Relaxed structures: Fr4OCl2

In Fr4OCl2, one O atom in 5 was replaced by N, F or P. All runs used one cell of 35 atoms, in which the atoms and the lattice relaxed.

Fr4OCl2 (I4/mmm), relaxed in r2SCAN (our DFT code):
{"group": "I4/mmm", "cell": {"a": 5.878, "c": 17.823}, "sites": [["Cl", "4e", 0, 0, 0.3656], ["Fr", "4c", 0, 0.5, 0], ["Fr", "4e", 0, 0, 0.1591], ["O", "2a", 0, 0, 0]]}

Fr4OCl2 (I4/mmm), relaxed in PBEsol (our DFT code):
{"group": "I4/mmm", "cell": {"a": 5.81, "c": 17.488}, "sites": [["Cl", "4e", 0, 0, 0.3667], ["Fr", "4c", 0, 0.5, 0], ["Fr", "4e", 0, 0, 0.1595], ["O", "2a", 0, 0, 0]]}

Fr4OCl2 (I4/mmm), relaxed in r2SCAN+D3(BJ) (our DFT code):
{"group": "I4/mmm", "cell": {"a": 5.838, "c": 17.696}, "sites": [["Cl", "4e", 0, 0, 0.3657], ["Fr", "4c", 0, 0.5, 0], ["Fr", "4e", 0, 0, 0.1596], ["O", "2a", 0, 0, 0]]}

Fr4OCl2 (I4/mmm), relaxed in HSE12s (VASP):
{"group": "I4/mmm", "cell": {"a": 5.881, "c": 17.794}, "sites": [["Cl", "4e", 0, 0, 0.3643], ["Fr", "4c", 0, 0.5, 0], ["Fr", "4e", 0, 0, 0.1579], ["O", "2a", 0, 0, 0]]}

N substituting for O in Fr4OCl2 (I4/mmm), 1 in 5, spin-polarized, relaxed in r2SCAN (our DFT code):
{"group": "I4/m", "cell": {"a": 13.092, "c": 18.004}, "sites": [["Cl", "4e", 0, 0, 0.3696], ["Cl", "16i", 0.0995, 0.699, 0.1354], ["Fr", "4c", 0, 0.5, 0], ["Fr", "4e", 0, 0, 0.1725], ["Fr", "8h", 0.0984, 0.2012, 0.5], ["Fr", "8h", 0.1014, 0.201, 0], ["Fr", "16i", 0.1023, 0.6982, 0.3403], ["N", "2a", 0, 0, 0], ["O", "8h", 0.1045, 0.699, 0.5]]}

N substituting for O in Fr4OCl2 (I4/mmm), 1 in 5, spin-polarized, relaxed in PBEsol (our DFT code):
{"group": "I4/m", "cell": {"a": 12.908, "c": 17.683}, "sites": [["Cl", "4e", 0, 0, 0.3708], ["Cl", "16i", 0.1001, 0.6981, 0.1347], ["Fr", "4c", 0, 0.5, 0], ["Fr", "4e", 0, 0, 0.1716], ["Fr", "8h", 0.0984, 0.2013, 0.5], ["Fr", "8h", 0.1006, 0.2002, 0], ["Fr", "16i", 0.1021, 0.6988, 0.34], ["N", "2a", 0, 0, 0], ["O", "8h", 0.1047, 0.6992, 0.5]]}

N substituting for O in Fr4OCl2 (I4/mmm), 1 in 5, spin-polarized, relaxed in r2SCAN+D3(BJ) (our DFT code):
{"group": "I4/m", "cell": {"a": 12.997, "c": 17.882}, "sites": [["Cl", "4e", 0, 0, 0.3698], ["Cl", "16i", 0.0995, 0.6986, 0.1354], ["Fr", "4c", 0, 0.5, 0], ["Fr", "4e", 0, 0, 0.1732], ["Fr", "8h", 0.0983, 0.2012, 0.5], ["Fr", "8h", 0.1013, 0.2007, 0], ["Fr", "16i", 0.1026, 0.698, 0.3398], ["N", "2a", 0, 0, 0], ["O", "8h", 0.1047, 0.699, 0.5]]}

F substituting for O in Fr4OCl2 (I4/mmm), 1 in 5, spin-polarized, relaxed in r2SCAN (our DFT code):
{"group": "I4/m", "cell": {"a": 13.161, "c": 17.791}, "sites": [["Cl", "4e", 0, 0, 0.3654], ["Cl", "16i", 0.0973, 0.7071, 0.132], ["F", "2a", 0, 0, 0], ["Fr", "4c", 0, 0.5, 0], ["Fr", "4e", 0, 0, 0.1697], ["Fr", "8h", 0.0982, 0.2008, 0.5], ["Fr", "8h", 0.1029, 0.2044, 0], ["Fr", "16i", 0.1002, 0.6997, 0.3377], ["O", "8h", 0.1055, 0.6987, 0.5]]}

F substituting for O in Fr4OCl2 (I4/mmm), 1 in 5, spin-polarized, relaxed in PBEsol (our DFT code):
{"group": "I4/m", "cell": {"a": 12.999, "c": 17.48}, "sites": [["Cl", "4e", 0, 0, 0.3655], ["Cl", "16i", 0.0981, 0.7056, 0.1304], ["F", "2a", 0, 0, 0], ["Fr", "4c", 0, 0.5, 0], ["Fr", "4e", 0, 0, 0.169], ["Fr", "8h", 0.0979, 0.2005, 0.5], ["Fr", "8h", 0.1029, 0.2048, 0], ["Fr", "16i", 0.0995, 0.7, 0.3379], ["O", "8h", 0.1059, 0.6988, 0.5]]}

F substituting for O in Fr4OCl2 (I4/mmm), 1 in 5, spin-polarized, relaxed in r2SCAN+D3(BJ) (our DFT code):
{"group": "I4/m", "cell": {"a": 13.071, "c": 17.668}, "sites": [["Cl", "4e", 0, 0, 0.3656], ["Cl", "16i", 0.0973, 0.7071, 0.1319], ["F", "2a", 0, 0, 0], ["Fr", "4c", 0, 0.5, 0], ["Fr", "4e", 0, 0, 0.17], ["Fr", "8h", 0.0981, 0.2008, 0.5], ["Fr", "8h", 0.1029, 0.2042, 0], ["Fr", "16i", 0.1003, 0.6997, 0.3373], ["O", "8h", 0.1055, 0.6988, 0.5]]}

P substituting for O in Fr4OCl2 (I4/mmm), 1 in 5, spin-polarized, relaxed in r2SCAN (our DFT code):
{"group": "I4/m", "cell": {"a": 13.529, "c": 18.162}, "sites": [["Cl", "4e", 0, 0, 0.3785], ["Cl", "16i", 0.0844, 0.6757, 0.1375], ["Fr", "4c", 0, 0.5, 0], ["Fr", "4e", 0, 0, 0.1882], ["Fr", "8h", 0.0963, 0.1927, 0.5], ["Fr", "8h", 0.1298, 0.2103, 0], ["Fr", "16i", 0.0786, 0.6812, 0.341], ["O", "8h", 0.0941, 0.702, 0.5], ["P", "2a", 0, 0, 0]]}

P substituting for O in Fr4OCl2 (I4/mmm), 1 in 5, spin-polarized, relaxed in PBEsol (our DFT code):
{"group": "I4/m", "cell": {"a": 13.358, "c": 17.725}, "sites": [["Cl", "4e", 0, 0, 0.3781], ["Cl", "16i", 0.1062, 0.6713, 0.1364], ["Fr", "4c", 0, 0.5, 0], ["Fr", "4e", 0, 0, 0.1869], ["Fr", "8h", 0.1002, 0.1961, 0.5], ["Fr", "8h", 0.115, 0.218, 0], ["Fr", "16i", 0.0766, 0.6956, 0.3391], ["O", "8h", 0.095, 0.7015, 0.5], ["P", "2a", 0, 0, 0]]}

P substituting for O in Fr4OCl2 (I4/mmm), 1 in 5, spin-polarized, relaxed in r2SCAN+D3(BJ) (our DFT code):
{"group": "I4/m", "cell": {"a": 13.399, "c": 18.012}, "sites": [["Cl", "4e", 0, 0, 0.3787], ["Cl", "16i", 0.0874, 0.6781, 0.137], ["Fr", "4c", 0, 0.5, 0], ["Fr", "4e", 0, 0, 0.1883], ["Fr", "8h", 0.0976, 0.194, 0.5], ["Fr", "8h", 0.1269, 0.2113, 0], ["Fr", "16i", 0.0798, 0.6841, 0.3401], ["O", "8h", 0.0936, 0.702, 0.5], ["P", "2a", 0, 0, 0]]}
